Relaxed structures: Fm-3m NbN(100) on I4/mmm WSi2(001)

1 cell of NbN(100) on 1 of WSi2(001), with [01-1] along [100]; the film is strained by +2.9% and +2.9% in the plane and −0.8% along its normal. The learned potential PET-MAD placed the film on the substrate, for up to three pairs of terminations. DFT then relaxed up to 6 Å on each side of the interface, with the rest of the substrate held and the rest of the film rigid, and the same atoms of each slab alone.

The strained slab of Fm-3m NbN(100) alone (6 N and 6 Nb atoms), relaxed in r2SCAN+rVV10:
12
Lattice="3.2036 0 0 0 3.2036 0 0 0 25.6" pbc="T T F"
N 1.612 1.404 7.228
Nb 0.008 3.028 7.523
Nb 1.621 1.16 9.478
N 0.019 2.765 9.603
N 1.617 1.379 11.668
Nb 0.015 3.03 11.801
Nb 1.611 0.992 13.872
N 0.01 2.594 13.872
N 1.62 1.005 16.017
Nb 0.018 2.604 16.165
Nb 1.617 1 18.081
N 0.019 2.604 18.341
